Relaxed surfaces of MoAlGa (I41/amd)

Miller indices refer to the conventional cell with roughly a = 3.6 Å, c = 26.9 Å. A slab's termination, or an adsorbate's site, needn't be the most stable one. Unless it was free, the lattice is the bulk crystal's, which may come from another functional.

A (001) slab (4 Al, 4 Ga and 4 Mo atoms), relaxed in RPBE:
12
Lattice="3.703 0 0 0 3.703 0 0 0 26.3853" pbc="T T F"
Al 0 0 7.276
Mo 1.851 1.851 7.742
Ga 1.851 0 9.756
Ga 0 1.851 9.772
Mo 0 0 11.883
Al 1.851 1.851 12.272
Al 0 1.851 14.113
Mo 1.851 0 14.503
Ga 0 0 16.629
Ga 1.851 1.851 16.614
Mo 0 1.851 18.643
Al 1.851 0 19.109

A (001) slab with H added as an adsorbate (8 Al, 8 Ga, 1 H and 8 Mo atoms), relaxed in RPBE with the first 16 atoms held:
25
Lattice="3.703 3.703 0 -3.703 3.703 0 0 0 26.3853" pbc="T T F"
Al 0 0 6.026
Al 0 3.703 6.026
Mo -1.851 1.851 6.492
Mo 1.851 1.851 6.492
Ga 0 1.851 8.522
Ga -1.851 3.703 8.506
Ga 1.851 3.703 8.506
Ga 0 5.554 8.522
Mo 0 0 10.633
Mo 0 3.703 10.633
Al -1.851 1.851 11.022
Al 1.851 1.851 11.022
Al 0 1.851 12.863
Al 0 5.554 12.863
Mo -1.851 3.703 13.253
Mo 1.851 3.703 13.253
Ga 0 3.706 15.396
Ga -1.847 5.553 15.388
Ga 1.847 5.553 15.388
Ga 0 7.401 15.396
Mo 0 1.851 17.441
Mo 0 5.554 17.378
Al -1.852 3.702 17.938
Al 1.852 3.702 17.938
H 0 1.851 19.195

A (001) slab with H added as an adsorbate (8 Al, 8 Ga, 1 H and 8 Mo atoms), relaxed in RPBE with the first 16 atoms held:
25
Lattice="3.703 3.703 0 -3.703 3.703 0 0 0 26.3853" pbc="T T F"
Al 0 0 6.026
Al 0 3.703 6.026
Mo -1.851 1.851 6.492
Mo 1.851 1.851 6.492
Ga 0 1.851 8.522
Ga -1.851 3.703 8.506
Ga 1.851 3.703 8.506
Ga 0 5.554 8.522
Mo 0 0 10.633
Mo 0 3.703 10.633
Al -1.851 1.851 11.022
Al 1.851 1.851 11.022
Al 0 1.851 12.863
Al 0 5.554 12.863
Mo -1.851 3.703 13.253
Mo 1.851 3.703 13.253
Ga -1.851 1.851 15.32
Ga 1.851 1.851 15.335
Ga 0 0 15.38
Ga 0 3.703 15.38
Mo -0.088 1.851 17.403
Mo 0.088 5.554 17.403
Al 1.851 3.572 17.903
Al -1.851 3.834 17.903
H -1.851 1.851 18.415

A (001) slab (4 Al, 4 Ga and 4 Mo atoms), relaxed in r2SCAN:
12
Lattice="3.6526 0 0 0 3.6526 0 0 0 26.238" pbc="T T F"
Al 0 1.826 7.293
Mo 1.826 0 7.739
Ga 0 0 9.729
Ga 1.826 1.826 9.742
Mo 0 1.826 11.82
Al 1.826 0 12.21
Al 1.826 1.826 14.028
Mo 0 0 14.418
Ga 1.826 0 16.496
Ga 0 1.826 16.509
Mo 1.826 1.826 18.499
Al 0 0 18.945

A (116) slab (20 Al, 20 Ga and 20 Mo atoms), relaxed in r2SCAN:
60
Lattice="5.1656 0 0 0 15.5418 0 0 0 23.7505" pbc="T T F"
Al 0.044 0.169 7.112
Al 1.247 7.94 7.112
Al 5.162 5.503 7.224
Al 1.295 13.274 7.224
Ga 1.366 2.721 7.324
Ga 5.091 10.492 7.324
Ga 3.847 2.7 7.38
Ga 2.61 10.471 7.38
Mo 2.664 0.144 7.588
Mo 2.571 5.389 7.599
Mo 3.793 7.915 7.588
Mo 3.886 13.16 7.599
Mo 0.029 3.791 9.498
Mo 1.262 11.562 9.498
Ga 1.277 1.359 9.596
Ga 3.863 1.354 9.633
Al 4.042 6.329 9.584
Ga 0.015 9.13 9.596
Ga 2.594 9.125 9.633
Al 2.415 14.1 9.584
Mo 1.436 6.643 9.657
Mo 5.021 14.413 9.657
Al 2.627 4.087 9.778
Al 3.83 11.858 9.778
Mo 2.56 2.468 11.779
Al 1.309 5.035 11.788
Mo 3.897 10.239 11.779
Al 5.148 12.805 11.788
Ga 1.208 0.045 11.875
Ga 3.794 0.045 11.875
Ga 0.084 7.816 11.875
Ga 2.663 7.816 11.875
Al 5.148 2.826 11.962
Mo 3.897 5.393 11.972
Al 1.309 10.597 11.962
Mo 2.56 13.164 11.972
Al 3.83 3.774 13.972
Al 2.627 11.545 13.972
Mo 5.021 1.218 14.094
Ga 2.594 6.507 14.117
Mo 1.436 8.989 14.094
Ga 3.863 14.277 14.117
Al 2.415 1.532 14.167
Ga 0.015 6.502 14.155
Al 4.042 9.303 14.167
Ga 1.277 14.273 14.155
Mo 1.262 4.07 14.252
Mo 0.029 11.841 14.252
Mo 3.886 2.471 16.152
Mo 3.793 7.717 16.163
Mo 2.571 10.242 16.152
Mo 2.664 15.488 16.163
Ga 5.091 5.139 16.426
Ga 2.61 5.16 16.37
Ga 1.366 12.91 16.426
Ga 3.847 12.931 16.37
Al 1.295 2.358 16.527
Al 5.162 10.129 16.527
Al 1.247 7.692 16.639
Al 0.044 15.463 16.639

A (118) slab (20 Al, 20 Ga and 20 Mo atoms), relaxed in r2SCAN with the first 24 atoms held:
60
Lattice="5.1656 0 0 2.5828 16.9778 0 0 0 24.6001" pbc="T T F"
Ga 2.583 12.263 10.364
Ga 5.166 12.263 10.364
Mo 3.874 14.682 10.592
Al 6.457 15.001 10.837
Al 2.583 0.249 10.916
Mo 5.166 0.569 11.161
Ga 1.291 2.988 11.389
Ga 3.874 2.988 11.389
Mo 5.166 5.407 11.617
Al 2.583 5.727 11.862
Al 3.874 7.952 11.941
Mo 1.291 8.272 12.186
Ga 2.583 10.691 12.414
Ga 5.166 10.691 12.414
Mo 6.457 13.11 12.642
Al 3.874 13.43 12.887
Al 2.583 15.655 12.966
Mo 5.166 15.975 13.211
Ga 1.291 1.416 13.439
Ga 3.874 1.416 13.439
Mo 2.583 3.835 13.666
Al 5.166 4.155 13.911
Al 1.291 6.381 13.991
Mo 3.874 6.7 14.236
Ga 1.301 6.698 7.203
Ga 3.892 6.702 7.192
Al 2.587 9.139 7.48
Al 3.835 11.541 7.729
Mo 5.164 8.981 7.853
Mo 6.374 11.381 8.182
Ga 2.538 13.951 8.279
Ga 5.22 13.964 8.323
Al 3.931 16.653 8.548
Al 5.238 2.067 8.761
Mo 6.52 16.485 8.797
Mo 2.686 2.032 9.202
Ga 1.344 4.519 9.193
Ga 3.904 4.547 9.183
Mo 2.588 7 9.571
Al 5.186 7.255 9.801
Al 6.594 9.539 9.979
Mo 3.983 9.846 10.095
Ga 5.163 9.069 14.439
Ga 2.587 9.048 14.483
Mo 4.006 11.523 14.804
Al 6.608 11.877 14.822
Al 5.172 14.214 15.154
Mo 2.587 14.36 15.244
Ga 3.852 16.797 15.531
Mo 5.287 2.346 15.65
Ga 6.531 16.807 15.571
Mo 1.368 4.878 16.012
Al 2.668 2.306 16.058
Al 3.943 4.725 16.297
Ga 5.219 7.406 16.513
Ga 2.538 7.388 16.596
Mo 6.336 10.024 16.604
Mo 5.14 12.28 16.918
Al 3.782 9.823 17.153
Al 2.567 12.339 17.216

A (114) slab (20 Al, 20 Ga and 20 Mo atoms), relaxed in r2SCAN with the first 24 atoms held:
60
Lattice="5.1656 0 0 2.5828 14.4289 0 0 0 26.3133" pbc="T T F"
Al 2.583 0.293 10.907
Mo 5.166 0.669 11.052
Mo 3.874 12.19 11.319
Al 6.457 12.566 11.464
Ga 2.583 9.806 11.788
Ga 5.166 9.806 11.788
Al 1.291 7.046 12.113
Mo 3.874 7.421 12.257
Mo 2.583 4.513 12.525
Al 5.166 4.889 12.669
Ga 1.291 2.129 12.994
Ga 3.874 2.129 12.994
Al 2.583 13.798 13.319
Mo 5.166 14.174 13.463
Mo 6.457 11.265 13.731
Al 3.874 11.641 13.875
Ga 2.583 8.881 14.2
Ga 5.166 8.881 14.2
Al 3.874 6.121 14.525
Mo 1.291 6.497 14.669
Mo 5.166 3.588 14.937
Al 2.583 3.964 15.081
Ga 1.291 1.204 15.406
Ga 3.874 1.204 15.406
Al 6.357 9.12 7.186
Al 5.207 6.676 7.593
Mo 3.73 8.968 7.564
Mo 2.613 6.691 7.984
Ga 1.401 4.028 8.105
Ga 3.882 4.019 8.15
Al 5.265 1.479 8.33
Mo 2.715 1.543 8.719
Al 3.925 13.522 8.827
Ga 2.574 10.903 9.123
Ga 5.153 10.897 9.095
Mo 6.52 13.433 9.086
Al 4.062 7.969 9.811
Mo 6.621 8.239 9.792
Mo 5.207 5.435 10.087
Al 2.641 5.767 10.33
Ga 1.317 3.06 10.565
Ga 3.901 3.06 10.59
Al 5.195 12.92 15.684
Mo 2.597 13.236 15.902
Mo 4.002 10.422 16.217
Al 6.602 10.732 16.234
Ga 5.178 7.939 16.551
Ga 2.601 7.964 16.571
Mo 3.874 5.501 17.092
Al 1.295 5.086 17.192
Mo 2.584 2.651 17.255
Al 5.128 2.812 17.618
Ga 3.801 0.176 17.828
Ga 1.327 0.211 17.855
Mo 5.097 11.985 18.031
Mo 6.389 9.426 18.425
Al 2.519 11.922 18.439
Ga 2.559 7.071 18.916
Ga 5.159 7.075 18.916
Al 3.838 9.613 18.926

A (112) slab (20 Al, 20 Ga and 20 Mo atoms), relaxed in r2SCAN:
60
Lattice="5.1656 0 0 0 13.7179 0 0 0 27.2631" pbc="T T F"
Ga 1.395 6.794 7.46
Ga 3.988 6.806 7.459
Al 2.686 4.342 7.858
Al 1.209 11.267 7.977
Mo 0.138 4.584 8.339
Mo 3.73 11.08 8.309
Al 3.939 2.158 8.769
Mo 2.755 8.751 8.919
Al 0.161 8.981 8.879
Mo 1.358 2.191 9.12
Ga 2.582 13.382 9.297
Ga 5.157 13.316 9.498
Ga 3.89 6.313 9.948
Ga 1.289 6.358 9.98
Al 5.032 3.713 10.732
Mo 2.465 4.035 10.699
Al 3.953 10.546 10.711
Mo 1.34 10.92 10.679
Mo 3.875 1.326 11.445
Mo 5.164 8.15 11.502
Al 2.58 8.525 11.538
Al 1.279 1.643 11.583
Ga 2.599 12.776 12.141
Ga 0.017 12.766 12.161
Ga 1.267 5.878 12.492
Ga 3.855 5.855 12.515
Al 1.296 10.084 13.143
Al 2.573 3.224 13.2
Mo 5.162 3.624 13.282
Mo 3.875 10.478 13.259
Mo 1.295 0.803 13.981
Mo 2.582 7.667 14.004
Al 3.884 1.204 14.064
Al 5.161 8.062 14.12
Ga 2.602 12.29 14.748
Ga 0.024 12.268 14.771
Ga 1.275 5.379 15.102
Ga 3.858 5.369 15.122
Al 0.012 2.785 15.68
Al 3.877 9.62 15.725
Mo 2.582 3.101 15.819
Mo 1.293 9.996 15.761
Al 1.425 0.715 16.531
Mo 3.992 0.393 16.564
Mo 5.118 7.225 16.584
Al 2.504 7.6 16.552
Ga 0.002 11.788 17.283
Ga 2.567 11.832 17.315
Ga 1.3 4.83 17.765
Ga 3.875 4.764 17.966
Mo 5.099 2.236 18.143
Mo 3.702 9.395 18.344
Al 1.13 9.164 18.384
Al 2.518 2.27 18.494
Mo 1.153 13.562 18.924
Mo 2.727 7.066 18.954
Al 0.082 6.879 19.286
Al 3.771 0.086 19.405
Ga 2.469 11.34 19.804
Ga 5.062 11.351 19.803

A (118) slab (40 Al, 40 Ga and 40 Mo atoms), relaxed in r2SCAN with the first 44 atoms held:
120
Lattice="5.1656 0 0 0 33.9556 0 0 0 24.8278" pbc="T T F"
Mo 3.874 14.682 10.592
Mo 1.291 31.66 10.592
Al 1.291 15.001 10.837
Al 3.874 31.979 10.837
Al 2.583 0.249 10.916
Al 0 17.227 10.916
Mo 0 0.569 11.161
Mo 2.583 17.547 11.161
Ga 1.291 2.988 11.389
Ga 3.874 2.988 11.389
Ga 1.291 19.966 11.389
Ga 3.874 19.966 11.389
Mo 0 5.407 11.617
Mo 2.583 22.385 11.617
Al 2.583 5.727 11.862
Al 3.874 7.952 11.941
Al 0 22.704 11.862
Al 1.291 24.93 11.941
Mo 1.291 8.272 12.186
Mo 3.874 25.25 12.186
Ga 0 10.691 12.414
Ga 2.583 10.691 12.414
Ga 0 27.669 12.414
Ga 2.583 27.669 12.414
Mo 1.291 13.11 12.642
Mo 3.874 30.088 12.642
Al 3.874 13.43 12.887
Al 1.291 30.408 12.887
Al 2.583 15.655 12.966
Al 0 32.633 12.966
Mo 0 15.975 13.211
Mo 2.583 32.953 13.211
Ga 1.291 1.416 13.439
Ga 3.874 1.416 13.439
Ga 1.291 18.394 13.439
Ga 3.874 18.394 13.439
Mo 2.583 3.835 13.666
Mo 0 20.813 13.666
Al 0 4.155 13.911
Al 2.583 21.133 13.911
Al 1.291 6.381 13.991
Al 3.874 23.359 13.991
Mo 3.874 6.7 14.236
Mo 1.291 23.678 14.236
Ga 1.297 6.701 7.22
Ga 3.9 6.723 7.194
Al 2.595 9.155 7.477
Al 5.136 26.019 7.614
Al 3.853 11.566 7.728
Al 1.186 28.534 7.68
Mo 0.005 9.005 7.866
Mo 2.545 26.077 7.909
Mo 1.228 11.395 8.196
Mo 3.741 28.334 8.22
Ga 5.109 30.971 8.228
Ga 0.069 13.979 8.308
Ga 2.554 13.981 8.255
Ga 2.624 30.956 8.314
Al 3.945 16.658 8.531
Al 1.349 33.631 8.54
Al 0.072 2.067 8.759
Mo 1.372 16.506 8.818
Al 2.671 19.078 8.77
Mo 3.938 33.464 8.795
Mo 2.685 2.036 9.202
Ga 1.343 4.523 9.191
Ga 3.902 4.547 9.189
Mo 0.125 19.033 9.177
Ga 1.269 21.563 9.296
Ga 3.948 21.554 9.254
Mo 2.593 7.005 9.571
Mo 5.165 24 9.589
Al 2.583 24.141 9.668
Al 0.027 7.263 9.807
Al 1.447 9.553 9.988
Al 4.009 26.485 10.005
Mo 1.406 26.839 10.028
Mo 4.002 9.856 10.079
Ga 5.159 29.311 10.342
Ga 0.021 12.308 10.374
Ga 2.607 12.315 10.352
Ga 2.571 29.29 10.386
Ga 2.571 26.048 14.442
Ga 0.021 9.074 14.454
Ga 2.607 9.067 14.476
Ga 5.159 26.027 14.486
Mo 4.002 11.526 14.748
Al 1.447 11.829 14.84
Mo 1.406 28.499 14.8
Al 4.009 28.853 14.823
Al 0.027 14.119 15.021
Al 2.583 31.197 15.16
Mo 5.165 31.337 15.239
Mo 2.593 14.378 15.257
Ga 1.269 33.775 15.532
Ga 3.902 16.835 15.639
Ga 1.343 16.859 15.637
Mo 2.685 19.347 15.626
Ga 3.948 33.784 15.574
Mo 0.125 2.349 15.651
Mo 1.372 4.876 16.009
Mo 3.938 21.874 16.033
Al 2.671 2.304 16.058
Al 0.072 19.315 16.069
Al 3.945 4.725 16.297
Al 1.349 21.707 16.288
Ga 0.069 7.403 16.52
Ga 2.624 24.381 16.514
Ga 2.554 7.401 16.573
Mo 1.228 9.987 16.631
Ga 5.109 24.367 16.599
Mo 3.741 27.004 16.607
Mo 2.545 29.261 16.919
Mo 0.005 12.377 16.962
Al 3.853 9.817 17.099
Al 1.186 26.804 17.148
Al 5.136 29.319 17.214
Al 2.595 12.227 17.351
Ga 1.297 14.681 17.608
Ga 3.9 14.659 17.634
